Relaxed structures from a DFT study of As on C's site at the coherent twin boundary on (111) in SiC (F-43m)

They can include metastable forms and reference structures, such as a clean host or a free molecule. Learned potentials proposed many of the starting structures, and made any amorphous part.

A guest at one site (AsC167Si168, charge +1), relaxed in r2SCAN:
336
Lattice="9.2414 -5.3355 0 0 10.671 0 0 0 35.2273" pbc="T T T"
C 3.08 -0.038 1.814
C 1.507 2.687 1.814
C 4.653 2.687 1.814
C 7.699 -2.666 1.868
C 6.163 -0.001 1.87
C 9.239 0.001 1.868
C 7.703 2.67 1.868
C 3.08 5.339 1.87
C 6.163 5.337 1.868
C 9.239 5.335 1.87
C 1.54 8.001 1.868
C 4.62 8.001 1.868
Si 3.08 1.779 2.189
Si 6.161 -3.556 2.494
Si 9.229 -3.563 2.489
Si 4.632 -0.896 2.489
Si 7.704 -0.891 2.499
Si 6.172 1.773 2.489
Si 7.697 4.445 2.499
Si 1.539 4.46 2.489
Si 4.621 4.46 2.489
Si 0 7.115 2.494
Si 3.08 7.118 2.499
Si 1.529 9.775 2.489
C 6.161 -3.556 4.388
C 9.179 -3.559 4.395
C 4.654 -0.941 4.395
C 7.708 -0.893 4.394
As 3.08 1.779 4.387
C 6.223 1.776 4.395
C 7.693 4.442 4.394
C 1.511 4.502 4.395
C 4.649 4.502 4.395
C 0 7.114 4.388
C 3.08 7.123 4.394
C 1.507 9.73 4.395
Si 6.19 -1.81 5.03
Si 9.237 -1.776 5.038
Si 7.743 0.88 5.03
Si 9.211 3.526 5.03
Si 6.164 3.56 5.038
Si 7.659 6.215 5.03
Si 1.527 6.267 5.03
Si 4.633 6.267 5.03
Si 3.08 8.889 5.038
Si 1.294 0.748 5.13
Si 4.866 0.748 5.13
Si 3.08 3.841 5.13
C 3.08 -1.777 6.919
C 6.17 -1.782 6.92
C 7.709 0.884 6.92
C 0.001 3.557 6.919
C 6.16 3.557 6.919
C 9.232 3.554 6.92
C 1.541 6.235 6.92
C 4.619 6.235 6.92
C 7.693 6.219 6.92
C 1.506 0.87 6.97
C 4.654 0.87 6.97
C 3.08 3.596 6.969
Si 4.625 -2.662 7.563
Si 7.703 -2.674 7.563
Si 3.08 -0.011 7.568
Si 6.19 -0.017 7.598
Si 1.53 2.674 7.568
Si 4.63 2.674 7.568
Si 7.699 2.661 7.563
Si 0.007 5.338 7.563
Si 6.154 5.338 7.563
Si 9.211 5.319 7.598
Si 3.08 5.37 7.598
Si 1.535 8.009 7.563
C 4.623 -2.663 9.449
C 7.703 -2.671 9.449
C 3.08 0.001 9.45
C 1.54 2.668 9.45
C 4.62 2.668 9.45
C 7.699 2.664 9.449
C 0.004 5.336 9.449
C 6.156 5.336 9.449
C 1.538 8.008 9.449
C 6.172 -0.006 9.469
C 3.08 5.35 9.469
C 9.229 5.329 9.469
Si 3.08 -1.778 10.083
Si 6.165 -1.783 10.09
Si 1.537 0.888 10.084
Si 4.623 0.888 10.084
Si 7.707 0.889 10.09
Si 0 3.557 10.083
Si 3.08 3.56 10.084
Si 6.16 3.557 10.083
Si 9.237 3.552 10.09
Si 1.538 6.231 10.09
Si 4.623 6.231 10.09
Si 7.694 6.224 10.09
C 7.698 -4.445 11.966
C 3.08 -1.778 11.961
C 6.162 -1.781 11.966
C 1.54 0.889 11.961
C 4.621 0.889 11.961
C 7.704 0.89 11.966
C 0 3.557 11.961
C 3.08 3.558 11.961
C 6.16 3.557 11.961
C 9.24 3.555 11.966
C 1.538 6.227 11.966
C 4.622 6.227 11.966
Si 6.161 -3.557 12.601
Si 1.54 -0.889 12.595
Si 4.621 -0.889 12.595
Si 7.702 -0.889 12.596
Si -0.001 1.779 12.595
Si 3.08 1.779 12.594
Si 6.161 1.779 12.595
Si 1.54 4.447 12.595
Si 4.621 4.447 12.595
Si 7.7 4.446 12.596
Si 0 7.114 12.601
Si 3.08 7.115 12.596
C 6.161 -3.557 14.478
C 1.54 -0.889 14.474
C 4.621 -0.889 14.474
C 7.702 -0.889 14.475
C 0 1.779 14.474
C 3.08 1.779 14.473
C 6.161 1.779 14.474
C 1.54 4.447 14.474
C 4.621 4.447 14.474
C 7.7 4.446 14.475
C 0 7.114 14.478
C 3.08 7.115 14.475
Si 4.62 -2.667 15.106
Si 7.701 -2.667 15.106
Si 0 0 15.104
Si 3.08 0.001 15.104
Si 6.161 0 15.104
Si 1.54 2.668 15.104
Si 4.62 2.668 15.104
Si 7.701 2.668 15.106
Si 0 5.336 15.106
Si 3.08 5.336 15.104
Si 6.161 5.336 15.106
Si 1.54 8.004 15.106
C 4.62 -2.667 16.986
C 7.701 -2.667 16.986
C 0 0 16.985
C 3.08 0.001 16.985
C 6.161 0 16.985
C 1.54 2.668 16.985
C 4.62 2.668 16.985
C 7.701 2.668 16.986
C 0 5.336 16.986
C 3.08 5.336 16.985
C 6.161 5.336 16.986
C 1.54 8.004 16.986
Si 7.701 -4.446 17.614
Si 3.08 -1.778 17.614
Si 6.161 -1.778 17.614
Si 1.54 0.89 17.614
Si 4.621 0.89 17.614
Si 7.701 0.89 17.614
Si 0 3.557 17.614
Si 3.08 3.557 17.614
Si 6.161 3.557 17.614
Si 1.54 6.225 17.614
Si 4.62 6.225 17.614
Si 0 8.893 17.614
C 7.701 -4.446 19.497
C 3.08 -1.778 19.497
C 6.161 -1.778 19.497
C 1.54 0.89 19.496
C 4.621 0.89 19.496
C 7.701 0.89 19.497
C 0 3.557 19.497
C 3.08 3.557 19.496
C 6.161 3.557 19.497
C 1.54 6.225 19.497
C 4.62 6.225 19.497
C 0 8.893 19.497
Si 6.161 -3.557 20.123
Si 1.54 -0.889 20.123
Si 4.621 -0.889 20.123
Si 7.701 -0.889 20.123
Si 0 1.779 20.123
Si 3.08 1.779 20.123
Si 6.161 1.779 20.123
Si 1.54 4.447 20.123
Si 4.62 4.447 20.123
Si 7.701 4.447 20.123
Si 0 7.114 20.123
Si 3.08 7.115 20.123
C 6.161 -3.557 22.008
C 1.54 -0.889 22.008
C 4.621 -0.889 22.008
C 7.701 -0.889 22.008
C 0 1.779 22.008
C 3.08 1.779 22.007
C 6.161 1.779 22.008
C 1.54 4.447 22.008
C 4.62 4.447 22.008
C 7.701 4.447 22.008
C 0 7.114 22.008
C 3.08 7.115 22.008
Si 4.621 -2.667 22.632
Si 7.701 -2.667 22.632
Si 0 0 22.632
Si 3.08 0 22.632
Si 6.161 0 22.632
Si 1.54 2.668 22.632
Si 4.621 2.668 22.632
Si 7.701 2.668 22.632
Si 0 5.336 22.632
Si 3.08 5.336 22.632
Si 6.161 5.336 22.632
Si 1.54 8.004 22.632
C 4.621 -2.667 24.518
C 7.701 -2.667 24.518
C 0 0 24.518
C 3.08 0 24.518
C 6.161 0 24.518
C 1.54 2.668 24.518
C 4.621 2.668 24.518
C 7.701 2.668 24.518
C 0 5.336 24.518
C 3.08 5.336 24.518
C 6.161 5.336 24.518
C 1.54 8.004 24.518
Si 7.701 -4.446 25.146
Si 3.08 -1.778 25.146
Si 6.161 -1.778 25.146
Si 1.54 0.89 25.145
Si 4.62 0.89 25.145
Si 7.701 0.89 25.146
Si 0 3.558 25.146
Si 3.08 3.557 25.145
Si 6.161 3.558 25.146
Si 1.54 6.225 25.146
Si 4.621 6.225 25.146
Si 0 8.893 25.146
C 7.701 -4.446 27.038
C 3.08 -1.778 27.039
C 6.16 -1.778 27.038
C 1.54 0.89 27.038
C 4.62 0.89 27.038
C 7.701 0.89 27.038
C 0 3.558 27.039
C 3.08 3.557 27.038
C 6.161 3.558 27.039
C 1.54 6.225 27.038
C 4.621 6.225 27.038
C 0 8.893 27.038
Si 4.621 -2.668 27.658
Si 7.701 -2.667 27.658
Si 0 0.001 27.657
Si 3.08 0 27.658
Si 6.16 0.001 27.657
Si 1.54 2.668 27.658
Si 4.621 2.668 27.658
Si 7.701 2.668 27.658
Si -0.001 5.336 27.658
Si 3.08 5.335 27.657
Si 6.161 5.336 27.658
Si 1.54 8.003 27.658
C 4.62 -2.668 29.548
C 7.7 -2.667 29.548
C 0.001 0.001 29.546
C 3.08 0 29.547
C 6.159 0.001 29.546
C 9.24 0.001 29.548
C 1.54 2.668 29.547
C 4.621 2.668 29.547
C 7.702 2.669 29.548
C 3.08 5.335 29.546
C 6.162 5.336 29.548
C 1.54 8.003 29.548
Si 6.161 -3.557 30.17
Si 1.54 -0.89 30.167
Si 4.621 -0.89 30.167
Si 7.698 -0.887 30.166
Si -0.001 1.779 30.167
Si 3.08 1.779 30.166
Si 6.161 1.779 30.167
Si 1.539 4.447 30.167
Si 4.621 4.447 30.167
Si 7.704 4.448 30.166
Si 0 7.114 30.17
Si 3.08 7.112 30.166
C 6.161 -3.557 32.063
C 9.24 -3.555 32.058
C 4.62 -0.891 32.058
C 7.696 -0.886 32.057
C 3.08 1.779 32.058
C 6.162 1.78 32.058
C 1.538 4.447 32.058
C 4.622 4.447 32.058
C 7.706 4.45 32.057
C 0 7.114 32.063
C 3.08 7.108 32.057
C 1.541 9.78 32.058
Si 7.702 -4.445 32.682
Si 6.159 -1.778 32.682
Si 9.234 -1.774 32.67
Si 1.538 0.889 32.673
Si 4.622 0.889 32.673
Si 7.7 0.891 32.682
Si 3.08 3.559 32.673
Si 6.168 3.562 32.67
Si 1.539 6.224 32.682
Si 4.621 6.224 32.682
Si 0.001 8.893 32.682
Si 3.08 8.884 32.67
C 7.703 -4.443 34.578
C 6.157 -1.778 34.578
C 9.225 -1.769 34.557
C 1.538 0.889 34.567
C 4.622 0.889 34.567
C 7.699 0.892 34.578
C 3.08 3.559 34.567
C 6.177 3.567 34.558
C 1.539 6.222 34.578
C 4.622 6.222 34.578
C 0.003 8.893 34.578
C 3.08 8.875 34.558
Si 7.697 -2.665 35.197
Si -0.001 0 35.198
Si 3.08 -0.027 35.154
Si 6.161 0 35.198
Si 9.237 0.003 35.197
Si 1.516 2.682 35.154
Si 4.644 2.682 35.154
Si 7.705 2.67 35.197
Si 3.08 5.337 35.197
Si 6.164 5.338 35.197
Si 1.54 7.999 35.197
Si 4.62 7.999 35.197

A guest at one site (AsC167Si168, charge +1), relaxed in r2SCAN:
336
Lattice="9.2414 -5.3355 0 0 10.671 0 0 0 35.2273" pbc="T T T"
C 4.628 -2.671 1.879
C 7.672 -2.612 1.88
As -0.001 0.001 1.872
C 3.142 -0.002 1.88
C 6.16 0.001 1.873
C 7.667 2.616 1.88
C 1.568 2.723 1.88
C 4.613 2.664 1.879
C 0 5.345 1.879
C 3.08 5.336 1.873
C 6.099 5.333 1.88
C 1.573 7.952 1.88
Si 6.157 -3.554 2.522
Si 4.662 -0.898 2.516
Si 7.688 -0.847 2.516
Si 6.131 1.748 2.516
Si 3.084 1.781 2.522
Si 4.578 4.437 2.516
Si 1.552 4.488 2.516
Si 0 7.111 2.522
Si 3.11 7.083 2.516
Si 1.785 -1.03 2.616
Si 0 2.063 2.616
Si 7.455 4.305 2.616
C 6.162 -3.557 4.404
C 4.628 -0.894 4.406
C 7.702 -0.879 4.406
C 3.079 1.778 4.404
C 6.151 1.775 4.406
C 4.612 4.441 4.406
C 1.539 4.457 4.406
C 0 7.116 4.404
C 3.089 7.111 4.406
C 1.574 -0.908 4.457
C -0.001 1.818 4.457
C 7.667 4.427 4.457
Si 6.167 -1.777 5.044
Si 4.617 0.884 5.044
Si 7.697 0.895 5.044
Si 3.073 3.558 5.044
Si 1.544 6.231 5.044
Si 4.623 6.219 5.044
Si 7.691 -4.44 5.05
Si 3.11 -1.795 5.079
Si 1.55 0.896 5.05
Si 6.131 3.54 5.079
Si 0 3.592 5.079
Si 0 8.882 5.05
C 7.7 -4.445 6.926
C 3.092 -1.785 6.944
C 6.164 -1.779 6.923
C 1.54 0.89 6.926
C 4.618 0.887 6.923
C 7.7 0.893 6.923
C 0 3.572 6.944
C 3.077 3.557 6.923
C 6.148 3.551 6.944
C 1.541 6.229 6.923
C 4.623 6.223 6.923
C 0 8.893 6.926
Si 4.629 -2.672 7.572
Si 7.701 -2.665 7.568
Si 0 0.001 7.563
Si 3.082 -0.001 7.568
Si 6.161 0.001 7.563
Si 1.539 2.671 7.568
Si 4.611 2.663 7.572
Si 7.698 2.668 7.568
Si 0 5.346 7.572
Si 3.08 5.336 7.563
Si 6.159 5.334 7.568
Si 1.542 8.003 7.568
C 0 0.001 9.447
C 6.161 0.001 9.448
C 3.08 5.336 9.448
C 1.54 8.004 9.45
C 4.624 -2.669 9.453
C 7.701 -2.667 9.45
C 3.08 0 9.45
C 1.54 2.668 9.45
C 4.617 2.666 9.453
C 7.701 2.669 9.45
C 0 5.34 9.453
C 6.161 5.336 9.45
Si 7.701 -4.446 10.08
Si 3.082 -1.779 10.08
Si 6.162 -1.778 10.082
Si 1.54 0.89 10.08
Si 4.62 0.888 10.082
Si 7.7 0.891 10.082
Si 0 3.559 10.08
Si 3.079 3.558 10.082
Si 6.159 3.557 10.08
Si 1.541 6.226 10.082
Si 4.621 6.224 10.082
Si 0 8.893 10.08
C 7.701 -4.446 11.958
C 3.081 -1.778 11.959
C 6.161 -1.778 11.96
C 1.54 0.89 11.958
C 4.621 0.889 11.96
C 7.7 0.89 11.96
C 0 3.558 11.959
C 3.08 3.558 11.96
C 6.16 3.557 11.959
C 1.541 6.226 11.96
C 4.62 6.224 11.96
C 0 8.893 11.958
Si 6.161 -3.557 12.59
Si 1.54 -0.889 12.589
Si 4.621 -0.889 12.59
Si 7.701 -0.888 12.59
Si 0 1.779 12.589
Si 3.08 1.779 12.59
Si 6.16 1.779 12.59
Si 1.54 4.447 12.59
Si 4.62 4.446 12.59
Si 7.701 4.447 12.589
Si 0 7.115 12.59
Si 3.081 7.114 12.59
C 6.161 -3.557 14.47
C 1.54 -0.889 14.47
C 4.621 -0.889 14.471
C 7.701 -0.889 14.471
C 0 1.779 14.47
C 3.08 1.779 14.47
C 6.161 1.779 14.471
C 1.54 4.447 14.471
C 4.621 4.446 14.471
C 7.701 4.447 14.47
C 0 7.115 14.47
C 3.081 7.114 14.471
Si 4.621 -2.667 15.099
Si 7.701 -2.667 15.099
Si 0 0 15.098
Si 3.08 0 15.099
Si 6.161 0 15.099
Si 1.54 2.668 15.099
Si 4.62 2.668 15.099
Si 7.701 2.668 15.099
Si 0 5.336 15.099
Si 3.08 5.336 15.099
Si 6.161 5.336 15.099
Si 1.54 8.004 15.099
C 4.621 -2.668 16.981
C 7.701 -2.667 16.981
C 0 0 16.981
C 3.08 0 16.981
C 6.161 0 16.981
C 1.54 2.668 16.981
C 4.621 2.668 16.981
C 7.701 2.668 16.981
C 0 5.336 16.981
C 3.08 5.336 16.981
C 6.161 5.336 16.981
C 1.54 8.004 16.981
Si 7.701 -4.446 17.608
Si 3.08 -1.778 17.608
Si 6.161 -1.778 17.608
Si 1.54 0.89 17.608
Si 4.621 0.889 17.608
Si 7.701 0.89 17.608
Si 0 3.557 17.608
Si 3.08 3.557 17.608
Si 6.161 3.557 17.608
Si 1.54 6.225 17.608
Si 4.621 6.225 17.608
Si 0 8.893 17.608
C 7.701 -4.446 19.492
C 3.081 -1.778 19.492
C 6.161 -1.778 19.492
C 1.54 0.889 19.492
C 4.621 0.889 19.492
C 7.701 0.89 19.492
C 0 3.557 19.492
C 3.08 3.557 19.492
C 6.161 3.557 19.492
C 1.54 6.225 19.492
C 4.621 6.225 19.492
C 0 8.893 19.492
Si 6.161 -3.557 20.117
Si 1.54 -0.889 20.117
Si 4.621 -0.889 20.117
Si 7.701 -0.889 20.117
Si 0 1.779 20.117
Si 3.081 1.779 20.117
Si 6.161 1.779 20.117
Si 1.54 4.447 20.117
Si 4.621 4.446 20.117
Si 7.701 4.447 20.117
Si 0 7.114 20.117
Si 3.081 7.114 20.117
C 6.161 -3.557 22.003
C 1.54 -0.889 22.004
C 4.621 -0.889 22.004
C 7.701 -0.889 22.004
C 0 1.779 22.004
C 3.081 1.779 22.003
C 6.161 1.779 22.004
C 1.54 4.447 22.004
C 4.621 4.446 22.004
C 7.701 4.446 22.004
C 0 7.114 22.003
C 3.081 7.114 22.004
Si 4.621 -2.668 22.626
Si 7.701 -2.668 22.626
Si 0 0 22.626
Si 3.081 0 22.626
Si 6.161 0 22.626
Si 1.54 2.668 22.626
Si 4.621 2.668 22.626
Si 7.701 2.668 22.626
Si 0 5.336 22.626
Si 3.081 5.336 22.626
Si 6.161 5.336 22.626
Si 1.54 8.003 22.626
C 4.621 -2.667 24.514
C 7.701 -2.667 24.514
C 0 0 24.514
C 3.081 0.001 24.514
C 6.161 0 24.514
C 1.541 2.668 24.514
C 4.621 2.668 24.514
C 7.701 2.668 24.514
C 0 5.336 24.514
C 3.081 5.336 24.514
C 6.161 5.336 24.514
C 1.54 8.003 24.514
Si 7.701 -4.446 25.14
Si 3.08 -1.778 25.139
Si 6.161 -1.778 25.14
Si 1.54 0.89 25.14
Si 4.621 0.89 25.14
Si 7.701 0.889 25.14
Si 0 3.557 25.139
Si 3.081 3.558 25.14
Si 6.161 3.558 25.139
Si 1.54 6.225 25.14
Si 4.62 6.225 25.14
Si 0 8.893 25.14
C 7.701 -4.446 27.035
C 3.079 -1.777 27.033
C 6.16 -1.778 27.035
C 1.541 0.89 27.035
C 4.622 0.89 27.035
C 7.701 0.889 27.035
C 0 3.556 27.033
C 3.081 3.558 27.035
C 6.162 3.558 27.033
C 1.54 6.224 27.035
C 4.62 6.226 27.035
C 0 8.892 27.035
Si 4.618 -2.666 27.651
Si 7.701 -2.667 27.651
Si 0 0 27.651
Si 3.081 0.001 27.651
Si 6.161 0 27.655
Si 1.541 2.669 27.651
Si 4.623 2.67 27.651
Si 7.701 2.667 27.651
Si 0 5.333 27.651
Si 3.08 5.336 27.655
Si 6.16 5.336 27.651
Si 1.54 8.003 27.651
C 4.615 -2.664 29.541
C 7.699 -2.667 29.543
C 0 0 29.543
C 3.082 0.002 29.543
C 6.161 0 29.548
C 1.542 2.669 29.543
C 4.626 2.671 29.541
C 7.702 2.666 29.543
C 0 5.33 29.541
C 3.08 5.336 29.548
C 6.159 5.337 29.543
C 1.539 8.002 29.543
Si 6.153 -3.552 30.155
Si 1.542 -0.89 30.158
Si 4.62 -0.888 30.167
Si 7.7 -0.89 30.167
Si 0 1.781 30.158
Si 3.088 1.783 30.155
Si 6.162 1.779 30.167
Si 1.541 4.445 30.167
Si 4.622 4.448 30.167
Si 7.699 4.446 30.158
Si 0 7.106 30.155
Si 3.079 7.115 30.167
C 6.145 -3.547 32.042
C 3.096 1.788 32.042
C 0 7.096 32.042
C 1.542 -0.89 32.052
C 4.619 -0.886 32.063
C 7.7 -0.892 32.063
C 0 1.781 32.052
C 6.164 1.779 32.063
C 1.541 4.444 32.063
C 4.622 4.449 32.063
C 7.699 4.446 32.052
C 3.077 7.115 32.063
Si 7.677 -4.432 32.639
Si 1.564 0.904 32.639
Si 0 8.865 32.639
Si 3.081 -1.778 32.682
Si 6.157 -1.776 32.682
Si 4.624 0.892 32.682
Si 7.701 0.885 32.682
Si 0 3.558 32.682
Si 3.084 3.56 32.682
Si 6.16 3.557 32.682
Si 1.54 6.221 32.682
Si 4.617 6.227 32.682
C 7.668 -4.427 34.527
C 1.573 0.909 34.527
C 0 8.855 34.527
C 3.082 -1.779 34.582
C 6.158 -1.777 34.581
C 4.622 0.892 34.58
C 7.701 0.887 34.581
C 0 3.56 34.582
C 3.083 3.559 34.581
C 6.158 3.556 34.582
C 1.539 6.223 34.58
C 4.618 6.227 34.581
Si 0 0.001 34.901
Si 4.624 -2.669 35.211
Si 7.7 -2.654 35.202
Si 3.092 -0.006 35.202
Si 6.161 0.001 35.206
Si 1.54 2.682 35.202
Si 4.617 2.667 35.211
Si 7.689 2.661 35.202
Si 0 5.34 35.211
Si 3.08 5.336 35.206
Si 6.149 5.33 35.202
Si 1.551 7.997 35.202

A guest at one site (AsC167Si168, charge +1), relaxed in r2SCAN:
336
Lattice="9.2414 -5.3355 0 0 10.671 0 0 0 35.2273" pbc="T T T"
C 4.621 -2.668 1.874
C 7.702 -2.668 1.875
C 0 0 1.875
C 3.081 0 1.875
C 6.161 0 1.875
C 1.541 2.668 1.875
C 4.621 2.668 1.875
C 7.702 2.668 1.875
C 0 5.336 1.874
C 3.081 5.336 1.875
C 6.161 5.336 1.875
C 1.541 8.003 1.875
Si 6.161 -3.557 2.498
Si 1.541 -0.889 2.498
Si 4.621 -0.889 2.498
Si 7.702 -0.889 2.498
Si 0 1.779 2.498
Si 3.081 1.779 2.498
Si 6.161 1.779 2.498
Si 1.541 4.446 2.498
Si 4.621 4.446 2.498
Si 7.701 4.446 2.498
Si 0 7.114 2.498
Si 3.081 7.114 2.498
C 6.161 -3.557 4.386
C 1.541 -0.889 4.386
C 4.621 -0.889 4.386
C 7.702 -0.889 4.386
C 0 1.779 4.386
C 3.081 1.779 4.386
C 6.161 1.779 4.386
C 1.54 4.447 4.386
C 4.621 4.446 4.386
C 7.701 4.446 4.386
C 0 7.114 4.386
C 3.081 7.114 4.386
Si 7.701 -4.446 5.007
Si 3.081 -1.778 5.007
Si 6.161 -1.778 5.007
Si 1.541 0.89 5.007
Si 4.621 0.889 5.007
Si 7.701 0.889 5.007
Si 0 3.558 5.007
Si 3.081 3.558 5.007
Si 6.161 3.557 5.007
Si 1.541 6.225 5.007
Si 4.621 6.225 5.007
Si 0 8.893 5.007
C 7.701 -4.446 6.896
C 3.082 -1.779 6.897
C 6.162 -1.777 6.896
C 1.541 0.89 6.896
C 4.621 0.889 6.896
C 7.701 0.89 6.896
C 0 3.559 6.897
C 3.08 3.558 6.896
C 6.16 3.557 6.897
C 1.541 6.225 6.896
C 4.621 6.224 6.896
C 0 8.893 6.896
Si 4.623 -2.669 7.52
Si 7.701 -2.666 7.52
Si 0 0 7.52
Si 3.082 0 7.52
Si 6.161 0 7.523
Si 1.541 2.669 7.52
Si 4.619 2.667 7.52
Si 7.701 2.667 7.52
Si 0 5.339 7.52
Si 3.081 5.336 7.523
Si 6.16 5.336 7.52
Si 1.541 8.003 7.52
C 4.627 -2.67 9.415
C 7.702 -2.665 9.416
C 0 0 9.416
C 3.082 -0.001 9.416
C 6.161 0 9.421
C 1.54 2.67 9.416
C 4.616 2.665 9.415
C 7.699 2.668 9.416
C 0 5.342 9.415
C 3.081 5.336 9.421
C 6.16 5.334 9.416
C 1.543 8.003 9.416
Si 7.7 -4.445 10.028
Si 3.088 -1.782 10.026
Si 6.163 -1.778 10.038
Si 1.542 0.891 10.028
Si 4.62 0.888 10.038
Si 7.701 0.891 10.038
Si 0 3.566 10.026
Si 3.079 3.557 10.038
Si 6.154 3.553 10.026
Si 1.541 6.227 10.038
Si 4.622 6.224 10.038
Si 0 8.891 10.028
C 7.7 -4.445 11.922
C 3.097 -1.787 11.913
C 6.165 -1.778 11.933
C 1.543 0.891 11.922
C 4.619 0.887 11.933
C 7.7 0.892 11.933
C 6.145 3.548 11.913
C 0.001 3.576 11.913
C 3.078 3.557 11.933
C 1.542 6.228 11.933
C 4.623 6.223 11.933
C 0.001 8.891 11.923
Si 1.565 -0.903 12.51
Si 0.001 1.807 12.51
Si 7.678 4.433 12.51
Si 6.161 -3.556 12.553
Si 4.625 -0.891 12.553
Si 7.702 -0.884 12.553
Si 3.082 1.779 12.553
Si 6.158 1.777 12.553
Si 4.617 4.444 12.553
Si 1.541 4.451 12.553
Si 0.001 7.114 12.553
Si 3.085 7.112 12.553
C 1.574 -0.908 14.398
C 0.001 1.817 14.397
C 7.669 4.427 14.397
C 6.159 -3.556 14.453
C 4.624 -0.891 14.451
C 7.702 -0.886 14.451
C 3.084 1.78 14.453
C 6.159 1.778 14.451
C 1.541 4.449 14.451
C 4.619 4.445 14.451
C 0.001 7.112 14.453
C 3.084 7.113 14.451
Si 0.001 0 14.772
Si 4.618 -2.666 15.082
Si 7.691 -2.661 15.072
Si 3.093 0.007 15.072
Si 6.162 0 15.077
Si 1.552 2.675 15.072
Si 4.625 2.67 15.082
Si 7.702 2.655 15.073
Si 0.001 5.332 15.082
Si 3.081 5.336 15.077
Si 6.15 5.342 15.072
Si 1.541 7.99 15.072
C 4.614 -2.664 16.977
C 7.669 -2.616 16.978
As 0.001 0 16.97
C 3.143 0.003 16.978
C 6.162 0 16.972
C 7.674 2.613 16.978
C 1.575 2.72 16.978
C 4.629 2.672 16.977
C 0.001 5.327 16.977
C 3.081 5.336 16.972
C 6.1 5.338 16.978
C 1.57 7.948 16.978
Si 3.085 -1.781 17.621
Si 6.133 -1.747 17.614
Si 7.69 0.848 17.614
Si 4.664 0.899 17.614
Si 0.001 3.561 17.621
Si 3.111 3.589 17.614
Si 6.159 3.555 17.621
Si 1.554 6.183 17.614
Si 4.58 6.234 17.614
Si 7.457 -4.305 17.715
Si 1.787 1.031 17.715
Si 0.001 8.609 17.715
C 3.08 -1.778 19.502
C 6.153 -1.775 19.504
C 4.63 0.895 19.504
C 7.703 0.879 19.504
C 0.001 3.555 19.502
C 3.091 3.561 19.504
C 6.163 3.558 19.502
C 1.54 6.215 19.504
C 4.614 6.23 19.504
C 7.668 -4.427 19.555
C 1.575 0.909 19.555
C 0.001 8.853 19.555
Si 1.551 -0.895 20.149
Si 4.619 -0.883 20.142
Si 7.698 -0.895 20.142
Si 0.001 1.79 20.149
Si 6.169 1.778 20.142
Si 1.545 4.44 20.142
Si 7.692 4.44 20.149
Si 4.625 4.452 20.142
Si 3.075 7.113 20.142
Si 6.132 -3.54 20.178
Si 3.111 1.795 20.178
Si 0.001 7.079 20.178
C 6.15 -3.55 22.044
C 1.541 -0.89 22.025
C 4.619 -0.887 22.023
C 7.701 -0.893 22.023
C 0.001 1.778 22.025
C 3.094 1.785 22.044
C 6.165 1.779 22.023
C 1.542 4.442 22.023
C 4.624 4.448 22.023
C 7.702 4.446 22.025
C 0.001 7.1 22.044
C 3.078 7.115 22.023
Si 4.613 -2.663 22.666
Si 7.7 -2.668 22.662
Si 0.001 0 22.658
Si 3.083 0.001 22.662
Si 6.162 0 22.656
Si 1.543 2.668 22.662
Si 4.631 2.673 22.667
Si 7.703 2.665 22.662
Si 0.001 5.325 22.667
Si 3.081 5.335 22.656
Si 6.16 5.337 22.662
Si 1.541 8.001 22.662
C 4.617 -2.666 24.541
C 7.702 -2.668 24.539
C 0.001 0 24.536
C 3.081 0 24.539
C 6.162 0 24.535
C 1.541 2.667 24.539
C 4.626 2.67 24.541
C 7.702 2.667 24.539
C 0.001 5.33 24.541
C 3.081 5.335 24.535
C 6.162 5.335 24.539
C 1.541 8.003 24.539
Si 7.702 -4.447 25.175
Si 3.079 -1.778 25.178
Si 6.161 -1.778 25.174
Si 1.541 0.889 25.175
Si 4.622 0.889 25.174
Si 7.702 0.888 25.174
Si 0.001 3.554 25.178
Si 3.082 3.557 25.174
Si 6.164 3.558 25.178
Si 1.541 6.223 25.174
Si 4.621 6.225 25.174
Si 0.001 8.892 25.175
C 7.702 -4.447 27.059
C 3.08 -1.778 27.061
C 6.162 -1.779 27.059
C 1.541 0.889 27.059
C 4.622 0.889 27.059
C 7.702 0.889 27.059
C 0.001 3.556 27.061
C 3.081 3.557 27.059
C 6.163 3.557 27.061
C 1.541 6.224 27.059
C 4.621 6.224 27.059
C 0.001 8.892 27.059
Si 4.621 -2.668 27.688
Si 7.702 -2.668 27.689
Si 0.001 0 27.688
Si 3.081 0 27.689
Si 6.162 0 27.688
Si 1.541 2.667 27.689
Si 4.622 2.668 27.688
Si 7.702 2.667 27.689
Si 0.001 5.335 27.688
Si 3.081 5.335 27.688
Si 6.162 5.336 27.689
Si 1.541 8.003 27.689
C 4.621 -2.668 29.568
C 7.702 -2.668 29.569
C 0.001 0 29.568
C 3.081 0 29.569
C 6.162 0 29.568
C 1.541 2.667 29.569
C 4.621 2.667 29.568
C 7.702 2.667 29.569
C 0.001 5.335 29.568
C 3.081 5.335 29.568
C 6.162 5.336 29.569
C 1.541 8.003 29.569
Si 6.161 -3.557 30.198
Si 1.541 -0.889 30.197
Si 4.621 -0.889 30.197
Si 7.702 -0.89 30.197
Si 0.001 1.778 30.197
Si 3.081 1.778 30.198
Si 6.162 1.778 30.197
Si 1.541 4.446 30.197
Si 4.621 4.446 30.197
Si 7.702 4.446 30.197
Si 0.001 7.114 30.198
Si 3.081 7.114 30.197
C 6.161 -3.557 32.08
C 1.541 -0.889 32.08
C 4.621 -0.889 32.08
C 7.702 -0.889 32.08
C 0.001 1.778 32.08
C 3.081 1.778 32.08
C 6.161 1.778 32.08
C 1.541 4.446 32.08
C 4.621 4.446 32.08
C 7.702 4.446 32.08
C 0.001 7.114 32.08
C 3.081 7.114 32.08
Si 7.702 -4.446 32.707
Si 3.081 -1.779 32.707
Si 6.161 -1.779 32.707
Si 1.541 0.889 32.707
Si 4.621 0.889 32.707
Si 7.702 0.889 32.707
Si 0.001 3.557 32.707
Si 3.081 3.557 32.707
Si 6.161 3.557 32.707
Si 1.541 6.225 32.707
Si 4.621 6.225 32.707
Si 0.001 8.892 32.707
C 7.702 -4.446 34.591
C 3.081 -1.778 34.591
C 6.161 -1.778 34.591
C 1.541 0.889 34.591
C 4.621 0.889 34.591
C 7.702 0.889 34.591
C 0 3.557 34.591
C 3.081 3.557 34.591
C 6.161 3.557 34.591
C 1.541 6.225 34.591
C 4.621 6.225 34.591
C 0 8.893 34.591
Si 4.621 -2.668 35.216
Si 7.702 -2.668 35.216
Si 0 0 35.216
Si 3.081 0 35.216
Si 6.161 0 35.216
Si 1.541 2.668 35.216
Si 4.621 2.668 35.216
Si 7.702 2.668 35.216
Si 0 5.336 35.216
Si 3.081 5.336 35.216
Si 6.161 5.336 35.216
Si 1.541 8.003 35.216
